Relaxed structures from a DFT study of IrF adsorbed on Ir(111) precovered with 3.9 C per nm²

They can include metastable forms and reference structures, such as a clean host or a free molecule. Learned potentials proposed many of the starting structures, and made any amorphous part.

A slab (C4FIr97), relaxed in rev-vdW-DF2 with the first 64 atoms held:
102
Lattice="10.9144 0 0 -5.4572 9.4522 0 0 0 27.5" pbc="T T F"
Ir 1.364 0.788 6
Ir 4.093 0.788 6
Ir 6.822 0.788 6
Ir 9.55 0.788 6
Ir 0 3.151 6
Ir 2.729 3.151 6
Ir 5.457 3.151 6
Ir 8.186 3.151 6
Ir -1.364 5.514 6
Ir 1.364 5.514 6
Ir 4.093 5.514 6
Ir 6.822 5.514 6
Ir -2.729 7.877 6
Ir 0 7.877 6
Ir 2.729 7.877 6
Ir 5.457 7.877 6
Ir 0 0 8.228
Ir 2.729 0 8.228
Ir 5.457 0 8.228
Ir 8.186 0 8.228
Ir -1.364 2.363 8.228
Ir 1.364 2.363 8.228
Ir 4.093 2.363 8.228
Ir 6.822 2.363 8.228
Ir -2.729 4.726 8.228
Ir 0 4.726 8.228
Ir 2.729 4.726 8.228
Ir 5.457 4.726 8.228
Ir -4.093 7.089 8.228
Ir -1.364 7.089 8.228
Ir 1.364 7.089 8.228
Ir 4.093 7.089 8.228
Ir 0 1.575 10.456
Ir 2.729 1.575 10.456
Ir 5.457 1.575 10.456
Ir 8.186 1.575 10.456
Ir -1.364 3.938 10.456
Ir 1.364 3.938 10.456
Ir 4.093 3.938 10.456
Ir 6.822 3.938 10.456
Ir -2.729 6.301 10.456
Ir 0 6.301 10.456
Ir 2.729 6.301 10.456
Ir 5.457 6.301 10.456
Ir -4.093 8.665 10.456
Ir -1.364 8.665 10.456
Ir 1.364 8.665 10.456
Ir 4.093 8.665 10.456
Ir 1.364 0.788 12.684
Ir 4.093 0.788 12.684
Ir 6.822 0.788 12.684
Ir 9.55 0.788 12.684
Ir 0 3.151 12.684
Ir 2.729 3.151 12.684
Ir 5.457 3.151 12.684
Ir 8.186 3.151 12.684
Ir -1.364 5.514 12.684
Ir 1.364 5.514 12.684
Ir 4.093 5.514 12.684
Ir 6.822 5.514 12.684
Ir -2.729 7.877 12.684
Ir 0 7.877 12.684
Ir 2.729 7.877 12.684
Ir 5.457 7.877 12.684
Ir 2.738 0.009 14.898
Ir 5.459 0.001 14.868
Ir -1.351 2.373 14.906
Ir 1.368 2.364 14.867
Ir 4.094 2.354 14.9
Ir 6.834 2.357 14.928
Ir -2.727 4.725 14.869
Ir 0.012 4.723 14.889
Ir 2.748 4.719 14.929
Ir 5.467 4.726 14.905
Ir -4.084 7.078 14.905
Ir -1.339 7.086 14.917
Ir 1.362 7.088 14.925
Ir 4.095 7.083 14.868
Ir -5.445 9.439 14.918
Ir 2.724 9.44 14.902
Ir 2.772 1.551 17.134
Ir 8.241 1.562 17.074
Ir -1.328 3.901 17.118
Ir 4.143 3.915 17.075
Ir 0.018 6.26 17.137
Ir 5.502 6.275 17.141
Ir -2.731 6.366 17.15
Ir -4.053 8.639 17.065
Ir 1.4 8.646 17.134
Ir -0.035 1.531 17.156
Ir 5.472 1.64 17.165
Ir 6.789 3.918 17.221
Ir 1.384 3.982 17.166
Ir 2.675 6.268 17.172
Ir -1.409 8.645 17.164
Ir 4.093 8.72 17.163
C 5.476 0.003 18.214
C 1.386 2.345 18.215
C 4.106 7.077 18.207
C 8.173 4.691 18.366
Ir -1.304 5.521 19.257
F -0.62 5.894 20.965

A slab (C4FIr97), relaxed in rev-vdW-DF2 with the first 64 atoms held:
102
Lattice="10.9144 0 0 -5.4572 9.4522 0 0 0 27.5" pbc="T T F"
Ir 1.364 0.788 6
Ir 4.093 0.788 6
Ir 6.822 0.788 6
Ir 9.55 0.788 6
Ir 0 3.151 6
Ir 2.729 3.151 6
Ir 5.457 3.151 6
Ir 8.186 3.151 6
Ir -1.364 5.514 6
Ir 1.364 5.514 6
Ir 4.093 5.514 6
Ir 6.822 5.514 6
Ir -2.729 7.877 6
Ir 0 7.877 6
Ir 2.729 7.877 6
Ir 5.457 7.877 6
Ir 0 0 8.228
Ir 2.729 0 8.228
Ir 5.457 0 8.228
Ir 8.186 0 8.228
Ir -1.364 2.363 8.228
Ir 1.364 2.363 8.228
Ir 4.093 2.363 8.228
Ir 6.822 2.363 8.228
Ir -2.729 4.726 8.228
Ir 0 4.726 8.228
Ir 2.729 4.726 8.228
Ir 5.457 4.726 8.228
Ir -4.093 7.089 8.228
Ir -1.364 7.089 8.228
Ir 1.364 7.089 8.228
Ir 4.093 7.089 8.228
Ir 0 1.575 10.456
Ir 2.729 1.575 10.456
Ir 5.457 1.575 10.456
Ir 8.186 1.575 10.456
Ir -1.364 3.938 10.456
Ir 1.364 3.938 10.456
Ir 4.093 3.938 10.456
Ir 6.822 3.938 10.456
Ir -2.729 6.301 10.456
Ir 0 6.301 10.456
Ir 2.729 6.301 10.456
Ir 5.457 6.301 10.456
Ir -4.093 8.665 10.456
Ir -1.364 8.665 10.456
Ir 1.364 8.665 10.456
Ir 4.093 8.665 10.456
Ir 1.364 0.788 12.684
Ir 4.093 0.788 12.684
Ir 6.822 0.788 12.684
Ir 9.55 0.788 12.684
Ir 0 3.151 12.684
Ir 2.729 3.151 12.684
Ir 5.457 3.151 12.684
Ir 8.186 3.151 12.684
Ir -1.364 5.514 12.684
Ir 1.364 5.514 12.684
Ir 4.093 5.514 12.684
Ir 6.822 5.514 12.684
Ir -2.729 7.877 12.684
Ir 0 7.877 12.684
Ir 2.729 7.877 12.684
Ir 5.457 7.877 12.684
Ir 0.011 -0.001 14.926
Ir 2.737 0.013 14.908
Ir 5.463 0.005 14.87
Ir -1.356 2.37 14.898
Ir 1.371 2.363 14.864
Ir 4.095 2.372 14.92
Ir 6.831 2.352 14.924
Ir -0.004 4.716 14.898
Ir 2.738 4.715 14.924
Ir 5.469 4.725 14.905
Ir 8.185 4.725 14.869
Ir -4.08 7.078 14.888
Ir -1.349 7.089 14.918
Ir 1.363 7.092 14.889
Ir 4.096 7.086 14.862
Ir 2.733 9.445 14.903
Ir 8.225 1.544 17.069
Ir 2.759 1.568 17.133
Ir -1.325 3.918 17.131
Ir 0.044 6.288 17.065
Ir -2.719 6.364 17.149
Ir 5.479 6.362 17.123
Ir -4.075 8.615 17.079
Ir 1.425 8.636 17.146
Ir -0.057 1.525 17.162
Ir 5.46 1.636 17.172
Ir 4.14 3.92 17.226
Ir 6.807 3.896 17.153
Ir 1.345 3.991 17.152
Ir 2.672 6.328 17.174
Ir -1.417 8.644 17.16
Ir 4.095 8.685 17.167
C 1.355 2.358 18.205
C -2.712 4.727 18.208
C 0.014 9.443 18.204
C 4.109 5.464 18.413
Ir 4.118 7.133 19.277
F 4.176 7.873 20.999
